Relaxed structures from a DFT study of the aqueous cleavage of the Si-O bond of Si(SiH3)3-OH (a cluster model of silicon) by HF with H3O⁺; 3 further explicit waters, its parts already together

They can include metastable forms and fragments. Learned potentials proposed many of the starting structures.

The reactants' complex (1 F, 20 H, 5 O and 4 Si atoms, charge +1, singlet), relaxed in B3LYP-D4 in a continuum of water:
30
pbc="F F F"
Si -0.475 -3.079 0.947
Si -1.023 -0.799 1.073
Si -0.647 0.046 3.237
Si -3.251 -0.429 0.412
O 0.026 -0.03 -0.014
F 1.719 0.881 -3.583
O 2.786 0.084 0.111
O 0.126 2.669 -0.329
O 0.379 -0.807 -2.575
O 2.441 2.069 -1.41
H -0.712 -3.598 -0.426
H -1.323 -3.837 1.903
H 0.955 -3.287 1.297
H -0.886 1.515 3.264
H 0.754 -0.212 3.664
H -1.573 -0.607 4.199
H -4.174 -1.126 1.346
H -3.564 1.025 0.427
H -3.478 -0.946 -0.964
H -0.028 0.957 -0.089
H 2.212 1.68 -2.308
H 3.228 -0.668 -0.315
H 1.104 0.127 -3.161
H 1.832 -0.16 0.162
H -0.548 3.08 -0.895
H 0.149 3.204 0.482
H -0.494 -0.879 -2.994
H 0.21 -0.545 -1.629
H 2.682 1.253 -0.801
H 1.573 2.421 -1.03

The products' complex (1 F, 20 H, 5 O and 4 Si atoms, charge +1, singlet), relaxed in B3LYP-D4 in a continuum of water:
30
pbc="F F F"
Si 1.287 2.376 -1.343
Si -0.379 0.884 -2.083
Si -2.573 1.54 -1.53
Si 0.052 -1.394 -1.669
O -0.491 0.925 0.818
F -0.311 0.965 -3.749
O 3.394 -0.975 0.308
O 1.553 -0.194 1.942
O -2.13 -1.053 1.76
O 0.16 -2.106 2.897
H 2.355 1.664 -0.596
H 0.712 3.426 -0.465
H 1.908 3.037 -2.524
H -2.577 2.78 -0.712
H -3.272 0.469 -0.774
H -3.338 1.8 -2.781
H -0.913 -2.209 -2.455
H 1.426 -1.74 -2.125
H -0.08 -1.749 -0.237
H -0.718 1.775 1.227
H 0.819 0.322 1.457
H 3.173 -1.785 -0.18
H -1.166 0.281 1.153
H 3.546 -0.306 -0.38
H 2.249 -0.51 1.265
H 1.073 -1.019 2.338
H -2.86 -0.812 2.353
H -2.546 -1.551 1.036
H 0.366 -2.98 2.529
H -0.718 -1.859 2.519
